Relaxed surfaces of Co2Mg3F12 (P-421m)

Miller indices refer to the conventional cell with roughly a = 4.6 Å, c = 17.8 Å. A slab's termination, or an adsorbate's site, needn't be the most stable one. Unless it was free, the lattice is the bulk crystal's, which may come from another functional.

A (110) slab with CO added as an adsorbate (1 C, 12 Co, 72 F, 18 Mg and 1 O atoms), relaxed in r2SCAN with the first 68 atoms held:
104
Lattice="6.5469 0 0 0 18.1264 0 0 0 24.5316" pbc="T T F"
F 4.91 0.721 5.896
F 4.91 3.862 5.949
F 1.637 9.809 6.405
F 1.637 12.827 6.403
F 1.637 6.722 6.504
F 1.637 15.837 6.511
Co 4.91 0.798 7.62
Mg 1.637 8.314 7.557
F 3.675 8.309 7.61
F 6.145 8.309 7.61
Mg 1.637 11.278 7.583
F 3.675 11.335 7.597
F 6.146 11.335 7.597
Co 1.637 14.269 7.624
F 3.365 17.58 7.576
F 6.455 17.58 7.576
Co 4.91 3.708 7.68
F 3.598 5.332 7.692
F 6.222 5.332 7.692
F 3.494 14.184 7.651
F 6.326 14.184 7.651
F 3.642 2.254 7.8
F 6.179 2.254 7.8
Mg 1.637 5.383 7.832
Mg 4.91 6.779 7.836
Mg 4.91 9.825 7.809
Mg 4.91 12.894 7.809
Co 1.637 17.214 7.873
F 1.637 9.823 8.994
F 1.637 12.771 8.994
F 1.637 15.711 8.987
F 1.637 6.909 9.061
F 1.637 0.554 9.195
F 1.637 3.958 9.185
F 4.91 0.526 9.493
F 4.91 3.973 9.525
F 4.91 9.834 9.729
F 4.91 12.833 9.726
F 4.91 6.81 9.75
F 4.91 15.895 9.77
Co 1.637 0.763 11.016
F 0.411 2.259 11.016
F 2.862 2.259 11.016
Co 1.637 3.747 11.016
Mg 4.91 5.192 11.016
F 0.35 5.325 11.016
F 2.924 5.325 11.016
Mg 1.637 6.864 11.016
Mg 4.91 8.31 11.016
F 0.328 8.357 11.016
F 2.946 8.357 11.016
Mg 1.637 9.853 11.016
Mg 4.91 11.342 11.016
F 0.338 11.353 11.016
F 2.935 11.353 11.016
Mg 1.637 12.896 11.016
F 0.174 14.213 11.016
F 3.1 14.213 11.016
Co 4.91 14.447 11.016
Co 4.91 17.416 11.016
F 0.206 17.493 11.016
F 3.067 17.493 11.016
F 4.91 6.81 12.281
F 4.91 9.834 12.303
F 4.91 12.833 12.306
F 4.91 15.895 12.262
F 4.91 0.526 12.539
F 4.91 3.973 12.506
F 1.64 0.563 12.842
F 1.638 3.96 12.852
F 1.639 6.917 12.969
F 1.638 9.834 13.037
F 1.641 12.806 13.039
F 1.648 15.791 13.127
Mg 1.639 5.397 14.191
Mg 4.912 6.778 14.195
Mg 4.912 9.836 14.221
Mg 4.913 12.914 14.222
F 3.646 2.212 14.259
F 6.18 2.214 14.251
Co 4.913 3.679 14.344
F 3.603 5.319 14.348
F 6.221 5.32 14.346
Co 1.638 17.301 14.302
Co 4.913 0.723 14.391
F 3.679 8.31 14.423
F 6.145 8.31 14.422
Mg 1.639 11.311 14.446
F 3.678 11.347 14.433
F 6.147 11.346 14.43
F 3.497 14.202 14.406
F 6.329 14.205 14.393
Co 1.64 14.321 14.421
F 3.455 17.46 14.37
F 6.37 17.454 14.357
Mg 1.638 8.334 14.472
F 1.639 6.733 15.522
F 1.638 9.83 15.622
F 1.634 12.853 15.628
F 1.635 15.857 15.602
C 1.644 0.772 15.849
F 4.926 0.665 16.131
F 4.916 3.825 16.079
O 1.664 1.528 16.672

A (110) slab with CO added as an adsorbate (1 C, 12 Co, 72 F, 18 Mg and 1 O atoms), relaxed in r2SCAN with the first 68 atoms held:
104
Lattice="6.5469 0 0 0 18.1264 0 0 0 24.5316" pbc="T T F"
F 4.91 0.721 5.896
F 4.91 3.862 5.949
F 1.637 9.809 6.405
F 1.637 12.827 6.403
F 1.637 6.722 6.504
F 1.637 15.837 6.511
Co 4.91 0.798 7.62
Mg 1.637 8.314 7.557
F 3.675 8.309 7.61
F 6.145 8.309 7.61
Mg 1.637 11.278 7.583
F 3.675 11.335 7.597
F 6.146 11.335 7.597
Co 1.637 14.269 7.624
F 3.365 17.58 7.576
F 6.455 17.58 7.576
Co 4.91 3.708 7.68
F 3.598 5.332 7.692
F 6.222 5.332 7.692
F 3.494 14.184 7.651
F 6.326 14.184 7.651
F 3.642 2.254 7.8
F 6.179 2.254 7.8
Mg 1.637 5.383 7.832
Mg 4.91 6.779 7.836
Mg 4.91 9.825 7.809
Mg 4.91 12.894 7.809
Co 1.637 17.214 7.873
F 1.637 9.823 8.994
F 1.637 12.771 8.994
F 1.637 15.711 8.987
F 1.637 6.909 9.061
F 1.637 0.554 9.195
F 1.637 3.958 9.185
F 4.91 0.526 9.493
F 4.91 3.973 9.525
F 4.91 9.834 9.729
F 4.91 12.833 9.726
F 4.91 6.81 9.75
F 4.91 15.895 9.77
Co 1.637 0.763 11.016
F 0.411 2.259 11.016
F 2.862 2.259 11.016
Co 1.637 3.747 11.016
Mg 4.91 5.192 11.016
F 0.35 5.325 11.016
F 2.924 5.325 11.016
Mg 1.637 6.864 11.016
Mg 4.91 8.31 11.016
F 0.328 8.357 11.016
F 2.946 8.357 11.016
Mg 1.637 9.853 11.016
Mg 4.91 11.342 11.016
F 0.338 11.353 11.016
F 2.935 11.353 11.016
Mg 1.637 12.896 11.016
F 0.174 14.213 11.016
F 3.1 14.213 11.016
Co 4.91 14.447 11.016
Co 4.91 17.416 11.016
F 0.206 17.493 11.016
F 3.067 17.493 11.016
F 4.91 6.81 12.281
F 4.91 9.834 12.303
F 4.91 12.833 12.306
F 4.91 15.895 12.262
F 4.91 0.526 12.539
F 4.91 3.973 12.506
F 1.644 0.553 12.841
F 1.642 3.959 12.836
F 1.641 6.874 12.99
F 1.638 9.825 13.032
F 1.64 12.775 13.038
F 1.646 15.718 13.048
F 3.651 2.268 14.235
F 6.188 2.268 14.221
Mg 4.914 6.802 14.188
Mg 4.913 9.835 14.222
Mg 4.914 12.9 14.221
Co 1.644 17.217 14.165
Co 4.919 3.735 14.345
Mg 1.642 5.329 14.286
F 3.624 5.347 14.349
F 6.207 5.351 14.34
Co 4.92 0.81 14.405
F 3.678 8.323 14.418
F 6.148 8.323 14.419
Mg 1.64 11.275 14.446
F 3.677 11.344 14.433
F 6.149 11.344 14.432
F 3.498 14.193 14.378
F 6.331 14.192 14.381
Co 1.641 14.27 14.407
Mg 1.64 8.302 14.462
F 3.367 17.603 14.479
F 6.462 17.591 14.462
F 1.643 15.839 15.525
F 1.641 6.741 15.553
F 1.641 9.803 15.618
F 1.638 12.828 15.627
C 1.629 3.587 15.92
F 4.933 0.76 16.134
F 4.928 3.836 16.088
O 1.622 2.797 16.713

A (110) slab with CO added as an adsorbate (1 C, 12 Co, 72 F, 18 Mg and 1 O atoms), relaxed in r2SCAN with the first 68 atoms held:
104
Lattice="6.5469 0 0 0 18.1264 0 0 0 24.5316" pbc="T T F"
F 4.91 0.721 5.896
F 4.91 3.862 5.949
F 1.637 9.809 6.405
F 1.637 12.827 6.403
F 1.637 6.722 6.504
F 1.637 15.837 6.511
Co 4.91 0.798 7.62
Mg 1.637 8.314 7.557
F 3.675 8.309 7.61
F 6.145 8.309 7.61
Mg 1.637 11.278 7.583
F 3.675 11.335 7.597
F 6.146 11.335 7.597
Co 1.637 14.269 7.624
F 3.365 17.58 7.576
F 6.455 17.58 7.576
Co 4.91 3.708 7.68
F 3.598 5.332 7.692
F 6.222 5.332 7.692
F 3.494 14.184 7.651
F 6.326 14.184 7.651
F 3.642 2.254 7.8
F 6.179 2.254 7.8
Mg 1.637 5.383 7.832
Mg 4.91 6.779 7.836
Mg 4.91 9.825 7.809
Mg 4.91 12.894 7.809
Co 1.637 17.214 7.873
F 1.637 9.823 8.994
F 1.637 12.771 8.994
F 1.637 15.711 8.987
F 1.637 6.909 9.061
F 1.637 0.554 9.195
F 1.637 3.958 9.185
F 4.91 0.526 9.493
F 4.91 3.973 9.525
F 4.91 9.834 9.729
F 4.91 12.833 9.726
F 4.91 6.81 9.75
F 4.91 15.895 9.77
Co 1.637 0.763 11.016
F 0.411 2.259 11.016
F 2.862 2.259 11.016
Co 1.637 3.747 11.016
Mg 4.91 5.192 11.016
F 0.35 5.325 11.016
F 2.924 5.325 11.016
Mg 1.637 6.864 11.016
Mg 4.91 8.31 11.016
F 0.328 8.357 11.016
F 2.946 8.357 11.016
Mg 1.637 9.853 11.016
Mg 4.91 11.342 11.016
F 0.338 11.353 11.016
F 2.935 11.353 11.016
Mg 1.637 12.896 11.016
F 0.174 14.213 11.016
F 3.1 14.213 11.016
Co 4.91 14.447 11.016
Co 4.91 17.416 11.016
F 0.206 17.493 11.016
F 3.067 17.493 11.016
F 4.91 6.81 12.281
F 4.91 9.834 12.303
F 4.91 12.833 12.306
F 4.91 15.895 12.262
F 4.91 0.526 12.539
F 4.91 3.973 12.506
F 1.643 0.555 12.839
F 1.642 3.947 12.843
F 1.641 6.917 12.966
F 1.639 9.841 13.034
F 1.641 12.779 13.04
F 1.648 15.718 13.049
F 3.651 2.258 14.242
F 6.187 2.258 14.231
Mg 1.644 5.387 14.177
Mg 4.913 9.837 14.21
Mg 4.915 12.903 14.221
Co 1.644 17.22 14.165
Co 4.918 3.713 14.342
F 3.592 5.311 14.312
F 6.24 5.314 14.299
Mg 4.916 6.787 14.25
Co 4.92 0.8 14.409
F 3.668 8.337 14.391
F 6.161 8.34 14.388
F 3.678 11.347 14.438
F 6.15 11.346 14.437
F 3.5 14.194 14.382
F 6.333 14.192 14.382
Co 1.643 14.275 14.409
Mg 1.64 8.326 14.453
Mg 1.64 11.285 14.452
F 3.373 17.589 14.464
F 6.46 17.581 14.454
F 1.637 6.725 15.522
F 1.642 15.842 15.528
F 1.642 9.809 15.629
F 1.641 12.834 15.633
F 4.93 0.731 16.137
F 4.932 3.877 16.081
C 4.945 6.652 16.645
O 4.967 6.576 17.762

A (110) slab with CO added as an adsorbate (1 C, 12 Co, 72 F, 18 Mg and 1 O atoms), relaxed in r2SCAN with the first 68 atoms held:
104
Lattice="6.5469 0 0 0 18.1264 0 0 0 24.5316" pbc="T T F"
F 4.91 0.721 5.896
F 4.91 3.862 5.949
F 1.637 9.809 6.405
F 1.637 12.827 6.403
F 1.637 6.722 6.504
F 1.637 15.837 6.511
Co 4.91 0.798 7.62
Mg 1.637 8.314 7.557
F 3.675 8.309 7.61
F 6.145 8.309 7.61
Mg 1.637 11.278 7.583
F 3.675 11.335 7.597
F 6.146 11.335 7.597
Co 1.637 14.269 7.624
F 3.365 17.58 7.576
F 6.455 17.58 7.576
Co 4.91 3.708 7.68
F 3.598 5.332 7.692
F 6.222 5.332 7.692
F 3.494 14.184 7.651
F 6.326 14.184 7.651
F 3.642 2.254 7.8
F 6.179 2.254 7.8
Mg 1.637 5.383 7.832
Mg 4.91 6.779 7.836
Mg 4.91 9.825 7.809
Mg 4.91 12.894 7.809
Co 1.637 17.214 7.873
F 1.637 9.823 8.994
F 1.637 12.771 8.994
F 1.637 15.711 8.987
F 1.637 6.909 9.061
F 1.637 0.554 9.195
F 1.637 3.958 9.185
F 4.91 0.526 9.493
F 4.91 3.973 9.525
F 4.91 9.834 9.729
F 4.91 12.833 9.726
F 4.91 6.81 9.75
F 4.91 15.895 9.77
Co 1.637 0.763 11.016
F 0.411 2.259 11.016
F 2.862 2.259 11.016
Co 1.637 3.747 11.016
Mg 4.91 5.192 11.016
F 0.35 5.325 11.016
F 2.924 5.325 11.016
Mg 1.637 6.864 11.016
Mg 4.91 8.31 11.016
F 0.328 8.357 11.016
F 2.946 8.357 11.016
Mg 1.637 9.853 11.016
Mg 4.91 11.342 11.016
F 0.338 11.353 11.016
F 2.935 11.353 11.016
Mg 1.637 12.896 11.016
F 0.174 14.213 11.016
F 3.1 14.213 11.016
Co 4.91 14.447 11.016
Co 4.91 17.416 11.016
F 0.206 17.493 11.016
F 3.067 17.493 11.016
F 4.91 6.81 12.281
F 4.91 9.834 12.303
F 4.91 12.833 12.306
F 4.91 15.895 12.262
F 4.91 0.526 12.539
F 4.91 3.973 12.506
F 1.629 0.554 12.841
F 1.633 3.965 12.841
F 1.635 6.884 12.985
F 1.637 9.826 13.033
F 1.634 12.775 13.037
F 1.628 15.718 13.048
F 3.636 2.258 14.212
F 6.168 2.254 14.226
Mg 4.907 6.795 14.19
Mg 4.909 9.833 14.222
Mg 4.908 12.9 14.221
Co 1.628 17.217 14.166
Co 4.903 3.722 14.345
F 3.61 5.343 14.345
F 6.202 5.341 14.349
Mg 1.632 5.352 14.267
Co 4.899 0.801 14.405
F 3.674 8.32 14.418
F 6.143 8.319 14.416
Mg 1.635 11.279 14.447
F 3.673 11.342 14.432
F 6.144 11.343 14.432
F 3.49 14.191 14.377
F 6.323 14.191 14.377
Co 1.633 14.271 14.406
Mg 1.635 8.311 14.463
F 3.358 17.586 14.459
F 6.448 17.592 14.471
F 1.634 6.746 15.546
F 1.631 15.838 15.525
F 1.634 9.808 15.62
F 1.637 12.83 15.627
O 1.637 3.752 15.826
F 4.888 0.753 16.134
F 4.898 3.82 16.087
C 1.632 2.803 16.443

A (110) slab (12 Co, 72 F and 18 Mg atoms), relaxed in r2SCAN with the first 68 atoms held:
102
Lattice="6.5469 0 0 0 18.1264 0 0 0 24.5316" pbc="T T F"
F 4.91 0.721 5.896
F 4.91 3.862 5.949
F 1.637 9.809 6.405
F 1.637 12.827 6.403
F 1.637 6.722 6.504
F 1.637 15.837 6.511
Co 4.91 0.798 7.62
Mg 1.637 8.314 7.557
F 3.675 8.309 7.61
F 6.145 8.309 7.61
Mg 1.637 11.278 7.583
F 3.675 11.335 7.597
F 6.146 11.335 7.597
Co 1.637 14.269 7.624
F 3.365 17.58 7.576
F 6.455 17.58 7.576
Co 4.91 3.708 7.68
F 3.598 5.332 7.692
F 6.222 5.332 7.692
F 3.494 14.184 7.651
F 6.326 14.184 7.651
F 3.642 2.254 7.8
F 6.179 2.254 7.8
Mg 1.637 5.383 7.832
Mg 4.91 6.779 7.836
Mg 4.91 9.825 7.809
Mg 4.91 12.894 7.809
Co 1.637 17.214 7.873
F 1.637 9.823 8.994
F 1.637 12.771 8.994
F 1.637 15.711 8.987
F 1.637 6.909 9.061
F 1.637 0.554 9.195
F 1.637 3.958 9.185
F 4.91 0.526 9.493
F 4.91 3.973 9.525
F 4.91 9.834 9.729
F 4.91 12.833 9.726
F 4.91 6.81 9.75
F 4.91 15.895 9.77
Co 1.637 0.763 11.016
F 0.411 2.259 11.016
F 2.862 2.259 11.016
Co 1.637 3.747 11.016
Mg 4.91 5.192 11.016
F 0.35 5.325 11.016
F 2.924 5.325 11.016
Mg 1.637 6.864 11.016
Mg 4.91 8.31 11.016
F 0.328 8.357 11.016
F 2.946 8.357 11.016
Mg 1.637 9.853 11.016
Mg 4.91 11.342 11.016
F 0.338 11.353 11.016
F 2.935 11.353 11.016
Mg 1.637 12.896 11.016
F 0.174 14.213 11.016
F 3.1 14.213 11.016
Co 4.91 14.447 11.016
Co 4.91 17.416 11.016
F 0.206 17.493 11.016
F 3.067 17.493 11.016
F 4.91 6.81 12.281
F 4.91 9.834 12.303
F 4.91 12.833 12.306
F 4.91 15.895 12.262
F 4.91 0.526 12.539
F 4.91 3.973 12.506
F 1.637 0.554 12.837
F 1.636 3.96 12.846
F 1.637 6.91 12.971
F 1.637 9.824 13.037
F 1.637 12.772 13.038
F 1.637 15.713 13.048
F 3.642 2.256 14.23
F 6.179 2.256 14.23
Mg 1.637 5.384 14.2
Mg 4.91 6.781 14.195
Mg 4.91 9.826 14.222
Mg 4.91 12.895 14.222
Co 1.637 17.216 14.163
F 3.599 5.334 14.337
F 6.222 5.334 14.338
Co 4.911 0.8 14.411
Co 4.91 3.71 14.351
F 3.676 8.31 14.422
F 6.145 8.31 14.422
Mg 1.637 11.279 14.448
F 3.675 11.336 14.433
F 6.146 11.336 14.433
F 3.494 14.186 14.382
F 6.327 14.186 14.382
Co 1.637 14.27 14.409
Mg 1.637 8.315 14.475
F 3.365 17.584 14.461
F 6.456 17.584 14.461
F 1.637 6.722 15.528
F 1.637 15.837 15.524
F 1.637 9.81 15.627
F 1.637 12.827 15.629
F 4.911 0.726 16.136
F 4.91 3.865 16.082
